Relaxed structures from a DFT study of an O vacancy holding one H in amorphous Ga-Zn oxide (Ga:Zn = 5:1)

They can include metastable forms and reference structures, such as a clean host or a free molecule. Learned potentials proposed many of the starting structures, and made any amorphous part.

A periodic cell (Ga60HO101Zn12, charge +1), relaxed in HSE06:
174
Lattice="12.8299 0 0 0 12.8299 0 0 0 12.8299" pbc="T T T"
O 9.514 8.524 0.044
O 10.067 4.656 0.132
Ga 5.535 3.669 0.181
O 12.136 6.569 0.258
O 0.116 3.961 0.414
Ga 5.525 6.921 0.401
Ga 11.205 8.17 0.488
O 0.043 11.455 0.629
O 3.737 0.721 0.703
O 3.076 3.262 0.663
Ga 0.285 2.174 0.798
O 4.779 5.247 0.804
O 11.47 1.405 0.903
O 4.183 8.021 0.933
Ga 8.606 4.036 1.036
Ga 3.788 11.801 0.991
Ga 7.204 1.282 1.14
Ga 2.957 5.053 1.131
O 5.544 11.147 1.147
Ga 11.629 5.015 1.211
Ga 8.814 11.38 1.202
Ga 11.463 12.425 1.229
O 8.864 2.206 1.326
Ga 8.39 8.274 1.429
O 2.83 10.328 1.484
O 5.922 2.527 1.556
O 6.873 7.206 1.588
O 1.411 8.046 1.787
Zn 0.895 10.015 1.842
Ga 3.149 1.889 1.91
O 7.983 9.948 2.143
O 7.606 12.593 2.059
O 1.327 1.657 2.264
O 11.372 8.767 2.283
O 10.33 11.501 2.375
O 9.171 6.964 2.526
O 10.952 3.849 2.6
Zn 3.744 8.896 2.588
Zn 10.35 1.992 2.66
O 7.996 4.506 2.653
O 2.212 5.249 2.798
Ga 6.571 11.05 2.792
O 12.117 6.048 2.93
Ga 1.057 6.715 2.979
Ga 7.409 6.206 3.139
Zn 6.412 3.461 3.277
O 11.888 0.756 3.445
Ga 10.662 7.498 3.42
O 3.658 2.523 3.516
O 0.005 10.586 3.492
O 4.446 12.501 3.532
Ga 11.003 10.305 3.624
O 5.352 9.827 3.669
O 5.92 5.191 3.888
Ga 0.767 1.173 3.994
Ga 11.146 4.787 4.126
O 2.784 9.902 4.203
O 6.377 1.824 4.289
Zn 2.344 3.884 4.258
Ga 4.621 1.249 4.443
O 9.407 1.183 4.358
O 4.224 7.407 4.388
O 10.051 8.963 4.52
O 7.129 11.712 4.531
O 1.279 7.416 4.627
O 7.295 7.422 4.558
Ga 4.219 11.049 4.596
Ga 7.706 0.633 4.66
Ga 1.216 10.856 4.775
Ga 10.933 0.358 4.95
O 0.813 2.838 4.864
O 10.524 6.337 4.91
O 1.706 12.631 4.854
Ga 5.738 8.483 4.994
Ga 4.733 5.756 5.099
O 10.919 11.418 5.359
Ga 2.723 8.4 5.459
Ga 8.554 8.465 5.514
O 10.756 3.715 5.556
O 3.609 4.412 5.671
O 7.034 9.403 5.979
O 12.237 1.033 6.147
Ga 1.012 6.152 6.052
O 3.919 1.474 6.164
Ga 12.33 2.923 6.18
O 1.328 9.767 6.239
O 4.399 8.868 6.39
Ga 7.163 11.297 6.412
O 4.25 11.479 6.367
O 7.387 0.383 6.545
Ga 10.858 6.829 6.64
Zn 2.77 12.771 6.633
Ga 4.248 3.136 6.83
O 2.513 7.11 6.835
O 5.415 6.132 6.88
O 6.139 3.29 6.997
O 12.561 7.343 7.015
O 9.393 7.838 7.051
O 8.783 10.622 7.132
Ga 10.484 11.165 7.154
Ga 9.913 3.959 7.364
H 1.023 4.533 7.463
O 8.394 5.262 7.51
Ga 0.242 9.013 7.472
Ga 7.225 1.867 7.579
Ga 6.636 4.98 7.68
O 11.52 2.962 7.849
Ga 4.112 7.173 7.794
Ga 4.644 10.158 7.806
O 1.268 12.214 7.801
Ga 12.556 0.415 7.901
O 8.899 2.486 7.894
O 10.769 5.554 7.986
O 11.52 9.888 8.011
O 6.386 10.741 8.1
O 1.298 3.933 8.183
O 10.857 12.654 8.161
Ga 7.826 9.564 8.426
O 3.915 3.362 8.635
Ga 9.063 6.67 8.755
O 4.551 8.579 8.918
O 7.503 7.806 8.975
O 1.273 9.154 8.981
Ga 1.744 10.902 9.041
O 3.56 11.2 9.037
Zn 9.886 1.312 9.161
O 6.391 1.613 9.261
Ga 2.61 4.617 9.306
O 3.483 6.19 9.274
Zn 12.649 3.22 9.378
O 0.142 1.315 9.461
O 6.363 4.607 9.522
Zn 12.011 6.249 9.462
O 10.593 7.554 9.61
Ga 10.671 9.338 9.623
Ga 5.354 3.076 9.742
O 8.967 10.005 9.791
Zn 2.247 7.632 9.942
O 8.771 12.786 10.106
O 0.909 6.223 10.228
Zn 5.918 8.08 10.214
O 8.975 5.428 10.335
O 3.081 0.873 10.509
Ga 7.119 0.529 10.599
O 11.939 4.514 10.637
O 0.995 11.559 10.632
Ga 4.046 12.123 10.568
Ga 1.229 0.56 10.687
O 10.015 2.454 10.81
O 2.027 3.732 10.834
O 11.127 10.626 10.879
O 5.838 12.092 10.923
Ga 7.279 5.324 11.001
Ga 10.192 4.236 11.144
Ga 9.354 11.332 11.116
O 4.784 2.946 11.472
O 6.197 6.674 11.532
Ga 0.751 4.917 11.648
O 2.32 8.493 11.661
O 5.452 9.256 11.716
Ga 2.973 2.358 11.804
Ga 12.705 10.655 11.813
O 3.562 11.16 12.036
O 7.477 1.28 12.185
O 1.258 1.517 12.223
Ga 6.211 10.804 12.262
Zn 9.606 1.412 12.364
O 12.654 8.933 12.412
O 8.007 10.911 12.361
O 7.265 4.247 12.518
Ga 3.697 9.319 12.482
O 1.95 5.912 12.723
Ga 1.145 7.596 12.818
O 10.01 12.303 12.769

A periodic cell (Ga60HO101Zn12, charge +1), relaxed in r2SCAN:
174
Lattice="12.8299 0 0 0 12.8299 0 0 0 12.8299" pbc="T T T"
Ga 5.511 3.628 0.083
O 9.579 8.584 0.101
O 10.034 4.787 0.219
Ga 1.207 7.597 0.15
O 12.206 6.639 0.307
O 0.114 4.004 0.416
Ga 5.531 6.92 0.37
O 3.07 3.254 0.567
Ga 11.25 8.215 0.605
O 3.694 0.673 0.714
O 4.809 5.224 0.748
O 0.096 11.679 0.656
Ga 0.273 2.219 0.848
O 11.427 1.5 0.872
O 4.162 7.983 0.904
Ga 8.546 4.071 1.026
Ga 2.988 5.043 1.049
Ga 3.788 11.77 1.047
Ga 7.216 1.271 1.075
O 5.559 11.16 1.151
Ga 8.844 11.38 1.18
O 8.845 2.246 1.274
Ga 11.649 5.042 1.263
Ga 8.4 8.274 1.441
Ga 11.509 12.543 1.413
O 5.905 2.498 1.462
O 2.813 10.276 1.465
O 6.878 7.202 1.564
Zn 0.877 10.073 1.788
Ga 3.101 1.89 1.853
O 1.557 7.961 1.982
O 7.636 12.612 2.043
O 7.988 9.948 2.134
O 1.299 1.775 2.35
O 11.41 8.681 2.414
O 10.339 11.431 2.355
O 9.154 6.94 2.546
Zn 10.278 2.023 2.619
O 7.911 4.486 2.643
Zn 3.593 8.766 2.588
O 10.945 3.829 2.653
O 2.305 5.183 2.736
Ga 6.574 11.043 2.781
O 12.209 5.944 2.975
Ga 7.374 6.197 3.134
Ga 1.133 6.578 3.094
Zn 6.266 3.459 3.189
O 11.872 0.669 3.312
O 3.786 2.555 3.403
Ga 10.622 7.432 3.496
O 0.008 10.579 3.453
O 4.431 12.458 3.495
Ga 11.003 10.266 3.644
O 5.351 9.827 3.663
O 5.843 5.206 3.838
Ga 0.648 1.269 4.131
Zn 2.429 3.795 4.124
O 6.367 1.824 4.228
Ga 11.335 4.656 4.205
O 2.749 9.879 4.21
O 9.406 1.247 4.314
Ga 4.619 1.217 4.383
O 4.16 7.454 4.383
O 7.172 11.709 4.501
Ga 7.707 0.649 4.59
O 7.27 7.409 4.571
O 10.049 8.921 4.577
Ga 4.204 11.021 4.596
O 0.822 3.027 4.837
Ga 1.192 10.887 4.758
O 1.683 12.662 4.842
Ga 10.919 0.382 4.9
O 10.581 6.234 4.919
O 1.392 6.96 4.855
Ga 5.739 8.516 4.992
Ga 4.686 5.796 5.059
O 10.912 11.417 5.291
Ga 2.727 8.413 5.505
Ga 8.545 8.444 5.549
O 3.497 4.512 5.63
O 11.236 3.875 5.84
O 12.251 1.117 5.942
O 7.053 9.414 5.999
O 3.865 1.512 6.069
O 1.215 9.65 6.139
O 4.426 8.934 6.374
Ga 7.206 11.322 6.384
O 4.21 11.522 6.359
O 7.382 0.412 6.491
Ga 1.25 6.161 6.535
Ga 12.81 3.028 6.611
Ga 10.864 6.742 6.644
Zn 2.725 12.817 6.624
Ga 4.139 3.183 6.744
O 5.417 6.166 6.832
O 6.045 3.316 6.94
O 2.577 7.303 7.041
O 12.59 7.232 7.104
O 9.435 7.803 7.057
O 8.825 10.663 7.135
Ga 10.552 11.174 7.106
Ga 10.022 3.894 7.425
Ga 7.151 1.897 7.513
H 1.045 1.986 7.468
O 1.142 4.592 7.457
O 8.406 5.259 7.492
Ga 0.23 8.976 7.5
Ga 6.646 4.985 7.598
Ga 12.676 0.616 7.822
O 8.849 2.491 7.818
Ga 4.657 10.213 7.801
O 1.252 12.175 7.784
Ga 4.228 7.176 7.897
O 10.747 5.531 8.049
O 11.51 9.851 8.002
O 10.961 12.712 7.989
O 11.472 2.818 8.096
O 6.404 10.816 8.086
Ga 7.845 9.645 8.44
O 3.693 3.403 8.52
Ga 9.06 6.685 8.743
Zn 9.878 1.236 8.938
O 4.629 8.627 8.942
O 7.534 7.871 8.963
O 1.275 9.138 8.996
Ga 2.284 4.73 9.088
Ga 1.726 10.905 9.06
O 3.556 11.195 9.053
O 6.307 1.658 9.194
O 3.482 6.144 9.264
O 6.284 4.621 9.43
Zn 12.022 6.21 9.401
Ga 5.187 3.133 9.595
O 10.62 7.547 9.64
Ga 10.681 9.336 9.645
O 12.782 1.112 9.671
O 8.998 10.066 9.807
Zn 12.013 2.82 9.959
O 0.981 6.101 10.014
Zn 2.282 7.614 9.968
O 8.807 0.022 10.058
Zn 6.007 8.157 10.235
O 8.903 5.484 10.334
Ga 7.115 0.59 10.522
O 3.027 0.869 10.498
O 1.878 3.705 10.641
Ga 4.039 12.145 10.576
O 11.876 4.617 10.724
O 1.067 11.48 10.72
Ga 1.197 0.487 10.8
O 10.117 2.575 10.821
Ga 7.183 5.303 10.926
O 11.16 10.577 10.946
O 5.849 12.135 10.892
Ga 9.393 11.4 11.132
Ga 10.111 4.396 11.235
O 4.715 2.984 11.357
O 6.166 6.685 11.486
Ga 0.743 4.908 11.602
Ga 2.892 2.439 11.669
O 2.281 8.472 11.689
O 5.488 9.265 11.745
Ga 12.698 10.735 11.925
O 7.517 1.313 12.116
O 3.616 11.157 12.051
O 1.237 1.58 12.249
Zn 9.666 1.44 12.334
Ga 6.209 10.854 12.252
O 8.015 10.945 12.339
O 7.252 4.232 12.446
Ga 3.702 9.315 12.468
O 1.966 5.91 12.639
O 12.795 9.115 12.819
O 10.043 12.343 12.775

A periodic cell (Ga60HO101Zn12, charge +1), relaxed in HSE06:
174
Lattice="12.8299 0 0 0 12.8299 0 0 0 12.8299" pbc="T T T"
Ga 5.509 3.629 0.085
O 9.581 8.566 0.118
O 10.032 4.79 0.227
Ga 1.204 7.589 0.16
O 12.204 6.639 0.321
O 0.103 3.995 0.411
Ga 5.532 6.909 0.377
O 3.068 3.242 0.566
Ga 11.253 8.211 0.616
O 0.078 11.672 0.64
O 3.689 0.659 0.727
O 4.792 5.222 0.736
Ga 0.269 2.212 0.839
O 11.428 1.488 0.875
O 4.186 8.003 0.896
Ga 8.545 4.075 1.03
Ga 2.976 5.026 1.048
Ga 3.786 11.758 1.033
Ga 7.222 1.279 1.076
O 5.556 11.158 1.146
Ga 8.834 11.379 1.176
O 8.845 2.252 1.278
Ga 11.653 5.039 1.267
Ga 8.395 8.276 1.448
Ga 11.491 12.532 1.384
O 5.918 2.508 1.462
O 2.803 10.281 1.464
O 6.883 7.193 1.563
Zn 0.87 10.081 1.779
Ga 3.087 1.878 1.85
O 1.563 7.944 1.984
O 7.627 12.608 2.024
O 7.976 9.953 2.126
O 1.289 1.764 2.337
O 10.338 11.426 2.342
O 11.41 8.679 2.421
Zn 10.283 2.026 2.627
O 7.919 4.499 2.643
O 9.144 6.956 2.565
Zn 3.586 8.776 2.576
O 10.939 3.838 2.656
O 2.301 5.17 2.733
Ga 6.569 11.052 2.782
O 12.218 5.934 2.978
Ga 7.372 6.202 3.14
Ga 1.138 6.567 3.099
Zn 6.29 3.462 3.197
O 11.865 0.68 3.321
O 3.772 2.531 3.398
Ga 10.613 7.447 3.504
O 0.007 10.577 3.452
O 4.443 12.454 3.519
Ga 11.004 10.275 3.641
O 5.356 9.835 3.668
O 5.855 5.207 3.847
Ga 0.648 1.263 4.119
Zn 2.44 3.788 4.131
O 6.369 1.83 4.239
Ga 11.325 4.669 4.201
O 2.756 9.879 4.213
O 9.404 1.243 4.326
Ga 4.624 1.219 4.385
O 4.173 7.45 4.394
O 7.173 11.726 4.502
Ga 7.707 0.661 4.613
O 7.264 7.411 4.578
O 10.04 8.935 4.571
Ga 4.209 11.018 4.608
Ga 1.197 10.879 4.749
O 0.832 3.005 4.838
O 1.668 12.656 4.84
Ga 10.923 0.388 4.904
O 10.601 6.25 4.919
O 1.411 6.95 4.856
Ga 5.742 8.525 4.99
Ga 4.7 5.797 5.067
O 10.908 11.424 5.286
Ga 2.739 8.411 5.499
Ga 8.543 8.443 5.543
O 3.524 4.501 5.625
O 11.238 3.882 5.831
O 12.244 1.116 5.957
O 7.062 9.424 5.986
O 3.876 1.517 6.071
O 1.212 9.646 6.126
O 4.431 8.947 6.36
Ga 7.214 11.324 6.379
O 4.198 11.519 6.366
O 7.378 0.416 6.503
Ga 1.254 6.174 6.541
Ga 12.806 3.015 6.597
Ga 10.866 6.749 6.647
Zn 2.722 12.823 6.613
Ga 4.147 3.181 6.752
O 5.416 6.16 6.845
O 6.05 3.318 6.96
O 2.585 7.313 7.035
O 9.431 7.797 7.044
O 12.592 7.241 7.093
O 8.827 10.67 7.133
Ga 10.556 11.168 7.096
Ga 10.031 3.893 7.42
Ga 7.153 1.902 7.522
H 1.051 1.994 7.466
O 1.158 4.603 7.451
O 8.403 5.26 7.511
Ga 0.234 8.982 7.491
Ga 6.646 4.987 7.613
Ga 12.677 0.611 7.825
O 8.853 2.492 7.807
Ga 4.662 10.212 7.796
O 1.256 12.181 7.792
Ga 4.224 7.172 7.9
O 10.746 5.532 8.038
O 11.509 9.847 7.992
O 10.967 12.696 7.988
O 11.473 2.822 8.085
O 6.409 10.812 8.071
Ga 7.85 9.652 8.432
O 3.705 3.408 8.525
Ga 9.058 6.687 8.742
Zn 9.865 1.212 8.909
O 4.65 8.622 8.922
O 7.548 7.885 8.965
O 1.273 9.148 8.986
Ga 2.281 4.729 9.084
Ga 1.731 10.911 9.06
O 3.559 11.186 9.061
O 6.319 1.67 9.206
O 3.464 6.15 9.258
O 6.284 4.628 9.445
Zn 12.006 6.198 9.411
Ga 5.191 3.139 9.603
O 10.615 7.553 9.621
Ga 10.677 9.338 9.633
O 12.786 1.116 9.666
O 9.004 10.077 9.793
Zn 11.985 2.813 9.954
O 0.97 6.091 10.016
Zn 2.255 7.608 9.97
O 8.803 0.025 10.068
Zn 6.014 8.155 10.233
O 8.904 5.489 10.344
Ga 7.114 0.594 10.532
O 3.025 0.86 10.508
O 1.885 3.709 10.641
Ga 4.039 12.138 10.579
O 11.872 4.617 10.73
O 1.056 11.484 10.713
Ga 1.195 0.488 10.794
O 10.115 2.588 10.833
Ga 7.189 5.31 10.936
O 11.156 10.563 10.945
O 5.844 12.147 10.905
Ga 9.392 11.396 11.128
Ga 10.111 4.403 11.246
O 4.714 2.984 11.361
O 6.175 6.691 11.497
Ga 0.743 4.9 11.598
Ga 2.89 2.439 11.665
O 2.283 8.453 11.699
O 5.484 9.285 11.72
Ga 12.696 10.722 11.915
O 3.607 11.146 12.046
O 7.519 1.314 12.121
O 1.234 1.581 12.241
Zn 9.659 1.444 12.335
Ga 6.212 10.856 12.253
O 8.017 10.94 12.334
O 7.247 4.24 12.454
Ga 3.709 9.307 12.451
O 1.95 5.898 12.65
O 12.794 9.109 12.82
O 10.034 12.341 12.77

A periodic cell (Ga60HO101Zn12, charge +1), relaxed in r2SCAN:
174
Lattice="12.8299 0 0 0 12.8299 0 0 0 12.8299" pbc="T T T"
O 9.477 8.575 0.048
O 10.053 4.609 0.101
Ga 5.55 3.662 0.169
O 12.038 6.561 0.3
Ga 5.53 6.948 0.391
O 0.108 3.955 0.459
Ga 11.168 8.188 0.499
O 3.771 0.726 0.678
O 3.091 3.281 0.669
O 0.058 11.446 0.654
Ga 0.299 2.157 0.795
O 4.842 5.245 0.831
O 11.47 1.409 0.893
Ga 8.601 4.007 1.031
O 4.133 7.955 0.985
Ga 3.795 11.808 1.023
Ga 7.19 1.252 1.134
Ga 11.575 5 1.208
Ga 3.026 5.086 1.167
O 5.548 11.138 1.18
Ga 8.823 11.374 1.221
O 8.852 2.176 1.324
Ga 11.494 12.432 1.305
Ga 8.369 8.283 1.438
O 5.908 2.506 1.547
O 2.856 10.302 1.506
O 6.839 7.24 1.623
O 1.311 8.024 1.63
Zn 0.886 9.949 1.817
Ga 3.185 1.891 1.895
O 7.614 12.595 2.102
O 1.367 1.585 2.224
O 7.99 9.949 2.178
O 11.342 8.773 2.299
O 10.323 11.497 2.41
O 9.152 6.945 2.515
Zn 10.34 1.964 2.642
O 10.862 3.844 2.576
O 7.954 4.497 2.634
Zn 3.791 8.873 2.63
O 2.258 5.305 2.833
Ga 1.01 6.703 2.831
Ga 6.575 11.045 2.818
O 12.093 6.023 2.972
Ga 7.385 6.198 3.143
Zn 6.374 3.449 3.264
O 11.914 0.682 3.385
Ga 10.628 7.499 3.426
O 3.717 2.528 3.5
O 0.02 10.551 3.488
O 4.474 12.467 3.513
O 5.374 9.796 3.708
Ga 11.009 10.308 3.652
O 5.898 5.175 3.913
Ga 0.79 1.123 3.968
Ga 11.038 4.779 4.105
Zn 2.382 3.879 4.201
O 2.811 9.85 4.221
O 9.44 1.191 4.341
O 6.399 1.806 4.28
Ga 4.646 1.22 4.428
O 4.193 7.392 4.414
O 1.217 7.582 4.459
Ga 7.741 0.615 4.64
O 7.292 7.405 4.583
O 10.055 8.963 4.556
Ga 4.219 11.028 4.6
O 7.152 11.688 4.557
O 0.866 2.829 4.721
Ga 1.235 10.803 4.772
O 1.748 12.581 4.831
O 10.437 6.327 4.912
Ga 10.981 0.395 4.952
Ga 5.739 8.457 5.043
Ga 4.705 5.738 5.127
H 0.503 7.463 5.113
O 10.961 11.444 5.374
O 10.758 3.704 5.547
Ga 2.714 8.326 5.497
Ga 8.561 8.445 5.549
O 3.577 4.384 5.691
O 7.033 9.372 6.049
O 12.313 1.135 6.061
Ga 12.469 3.115 6.121
O 3.936 1.436 6.153
O 1.339 9.686 6.237
Ga 7.186 11.298 6.438
O 4.261 11.45 6.375
O 7.437 0.386 6.543
O 4.367 8.805 6.458
Ga 10.873 6.789 6.639
Zn 2.771 12.739 6.628
Ga 1.092 5.565 6.669
Ga 4.29 3.101 6.801
O 2.519 6.932 6.802
O 12.627 7.287 6.805
O 5.408 6.114 6.903
O 6.166 3.278 6.994
O 9.426 7.827 7.079
O 8.81 10.626 7.161
Ga 10.519 11.186 7.168
Ga 9.982 3.943 7.373
O 8.432 5.253 7.498
Ga 0.223 8.94 7.469
Ga 7.276 1.864 7.583
Ga 6.67 4.981 7.672
O 1.239 12.201 7.742
Ga 12.589 0.541 7.822
O 11.619 2.964 7.807
Ga 4.12 7.189 7.823
Ga 4.643 10.167 7.84
O 8.949 2.486 7.922
O 10.824 5.553 8.021
O 11.526 9.859 8.005
O 6.391 10.759 8.125
O 10.916 12.703 8.138
O 1.149 4.754 8.381
Ga 7.823 9.554 8.445
O 3.886 3.356 8.604
Ga 9.082 6.666 8.757
O 7.494 7.782 8.977
O 4.562 8.604 8.965
O 1.274 9.129 8.962
Ga 1.698 10.906 9.013
O 3.525 11.209 9.034
Zn 9.917 1.286 9.179
O 6.392 1.593 9.244
O 0.326 1.46 9.329
Zn 12.793 3.382 9.258
Ga 2.701 4.652 9.326
O 3.51 6.267 9.372
O 6.36 4.596 9.508
Zn 12.022 6.284 9.635
O 10.596 7.567 9.626
Ga 10.674 9.354 9.643
Ga 5.356 3.056 9.72
O 8.948 9.976 9.834
Zn 2.279 7.687 9.98
O 8.771 12.765 10.082
Zn 5.92 8.078 10.25
O 9.001 5.398 10.316
O 3.115 0.893 10.501
Ga 7.114 0.494 10.588
Ga 1.248 0.605 10.625
O 11.991 4.52 10.643
O 0.977 11.601 10.607
Ga 4.032 12.114 10.579
O 0.746 6.591 10.721
O 10.053 2.41 10.812
O 2.046 3.778 10.83
O 11.128 10.707 10.833
O 5.838 12.043 10.898
Ga 7.301 5.301 10.989
Ga 10.228 4.197 11.119
Ga 9.344 11.332 11.139
O 4.781 2.965 11.452
O 6.225 6.654 11.533
Ga 0.774 4.904 11.726
O 2.303 8.606 11.658
Ga 2.983 2.37 11.808
O 5.451 9.189 11.82
Ga 12.687 10.692 11.814
O 3.591 11.165 12.066
O 7.472 1.252 12.176
O 1.254 1.548 12.181
O 12.557 8.948 12.339
Ga 6.188 10.784 12.28
Zn 9.624 1.391 12.378
O 7.985 10.937 12.383
O 7.28 4.208 12.492
Ga 1.04 7.55 12.586
Ga 3.662 9.32 12.58
O 1.975 5.899 12.795
O 10.025 12.289 12.799

A periodic cell (Ga60HO101Zn12, charge +1), relaxed in HSE06:
174
Lattice="12.8299 0 0 0 12.8299 0 0 0 12.8299" pbc="T T T"
O 10.048 4.6 0.102
O 9.478 8.551 0.059
Ga 5.548 3.658 0.169
O 12.03 6.551 0.303
O 0.093 3.943 0.449
Ga 5.533 6.931 0.399
Ga 11.17 8.18 0.501
O 0.049 11.431 0.631
O 3.761 0.711 0.703
O 3.087 3.268 0.667
Ga 0.292 2.149 0.79
O 4.826 5.237 0.82
O 11.475 1.387 0.894
Ga 8.595 4.005 1.028
O 4.158 7.969 0.978
Ga 3.797 11.796 1.02
Ga 7.199 1.258 1.136
Ga 11.571 4.992 1.206
Ga 3.014 5.069 1.164
O 5.549 11.133 1.181
Ga 8.816 11.37 1.213
O 8.857 2.179 1.325
Ga 11.478 12.409 1.254
Ga 8.368 8.28 1.446
O 5.923 2.512 1.544
O 2.857 10.297 1.503
O 6.846 7.228 1.621
O 1.301 8.012 1.629
Zn 0.888 9.943 1.812
Ga 3.163 1.883 1.896
O 7.61 12.588 2.081
O 1.35 1.592 2.227
O 7.986 9.95 2.171
O 11.339 8.77 2.296
O 10.33 11.492 2.388
O 9.146 6.955 2.533
Zn 10.349 1.965 2.649
O 10.867 3.852 2.583
O 7.957 4.505 2.626
Zn 3.817 8.894 2.621
O 2.249 5.295 2.827
Ga 1.01 6.697 2.833
Ga 6.581 11.051 2.819
O 12.095 6.024 2.968
Ga 7.386 6.201 3.148
Zn 6.39 3.452 3.267
O 11.901 0.715 3.412
Ga 10.629 7.505 3.425
O 3.701 2.516 3.496
O 0.02 10.543 3.487
O 4.472 12.469 3.537
Ga 11.011 10.314 3.642
O 5.382 9.805 3.714
O 5.912 5.176 3.924
Ga 0.781 1.129 3.971
Ga 11.054 4.79 4.107
Zn 2.38 3.878 4.215
O 2.821 9.855 4.224
O 6.393 1.812 4.289
Ga 4.641 1.228 4.428
O 9.429 1.187 4.358
O 4.21 7.392 4.425
O 1.232 7.573 4.46
O 10.053 8.973 4.543
O 7.29 7.408 4.587
Ga 4.227 11.028 4.612
O 7.147 11.706 4.559
Ga 7.732 0.629 4.665
O 0.871 2.816 4.751
Ga 1.242 10.801 4.761
O 1.727 12.581 4.832
O 10.463 6.339 4.911
Ga 10.973 0.402 4.965
Ga 5.746 8.464 5.046
Ga 4.722 5.741 5.134
H 0.521 7.468 5.113
O 10.953 11.451 5.369
O 10.761 3.718 5.546
Ga 2.728 8.328 5.493
Ga 8.567 8.443 5.537
O 3.6 4.383 5.688
O 7.049 9.382 6.034
O 12.296 1.132 6.088
Ga 12.454 3.1 6.125
O 3.936 1.447 6.152
O 1.337 9.685 6.222
Ga 7.196 11.3 6.434
O 4.249 11.446 6.384
O 4.378 8.813 6.45
O 7.424 0.39 6.554
Ga 10.882 6.797 6.64
Zn 2.768 12.745 6.617
Ga 1.095 5.573 6.659
Ga 4.293 3.103 6.807
O 2.529 6.939 6.796
O 12.629 7.301 6.81
O 5.41 6.111 6.913
O 6.165 3.278 7.013
O 9.427 7.825 7.065
O 8.814 10.636 7.159
Ga 10.522 11.185 7.161
Ga 9.98 3.95 7.37
O 8.426 5.251 7.508
Ga 0.23 8.952 7.46
Ga 7.277 1.868 7.595
Ga 6.668 4.98 7.683
Ga 12.593 0.524 7.834
O 11.614 2.983 7.806
Ga 4.12 7.188 7.82
Ga 4.648 10.165 7.839
O 1.248 12.202 7.754
O 8.95 2.488 7.915
O 10.811 5.563 8.016
O 11.526 9.859 7.996
O 6.396 10.751 8.109
O 10.921 12.691 8.143
O 1.165 4.732 8.36
Ga 7.828 9.555 8.43
O 3.895 3.363 8.611
Ga 9.083 6.665 8.75
O 4.576 8.598 8.949
O 7.507 7.791 8.974
O 1.278 9.14 8.951
Ga 1.71 10.91 9.018
O 3.534 11.201 9.048
Zn 9.914 1.286 9.176
Zn 12.797 3.384 9.249
O 0.32 1.453 9.333
O 6.401 1.606 9.257
Ga 2.7 4.652 9.321
O 3.493 6.271 9.362
O 6.361 4.602 9.518
O 10.586 7.575 9.615
Ga 10.667 9.358 9.627
Ga 5.359 3.063 9.726
Zn 12 6.288 9.656
O 8.95 9.987 9.816
Zn 2.259 7.684 9.983
O 8.767 12.77 10.093
Zn 5.93 8.081 10.249
O 9.001 5.399 10.322
O 3.108 0.887 10.512
Ga 7.113 0.5 10.596
Ga 1.244 0.602 10.628
O 11.985 4.517 10.64
O 0.972 11.6 10.603
Ga 4.032 12.113 10.587
O 0.737 6.583 10.727
O 10.053 2.413 10.812
O 2.044 3.786 10.828
O 11.123 10.69 10.832
O 5.834 12.059 10.913
Ga 7.304 5.308 10.995
Ga 10.225 4.195 11.121
Ga 9.339 11.328 11.129
O 4.776 2.967 11.453
O 6.231 6.66 11.542
Ga 0.764 4.901 11.726
O 2.308 8.588 11.667
Ga 2.974 2.379 11.8
O 5.448 9.209 11.799
Ga 12.687 10.672 11.798
O 3.591 11.16 12.067
O 7.473 1.255 12.181
O 1.252 1.55 12.178
O 12.557 8.935 12.337
Ga 6.189 10.788 12.281
Zn 9.615 1.392 12.373
O 7.987 10.928 12.375
O 7.273 4.212 12.494
Ga 1.04 7.541 12.593
Ga 3.67 9.314 12.568
O 1.96 5.885 12.802
O 10.014 12.283 12.783
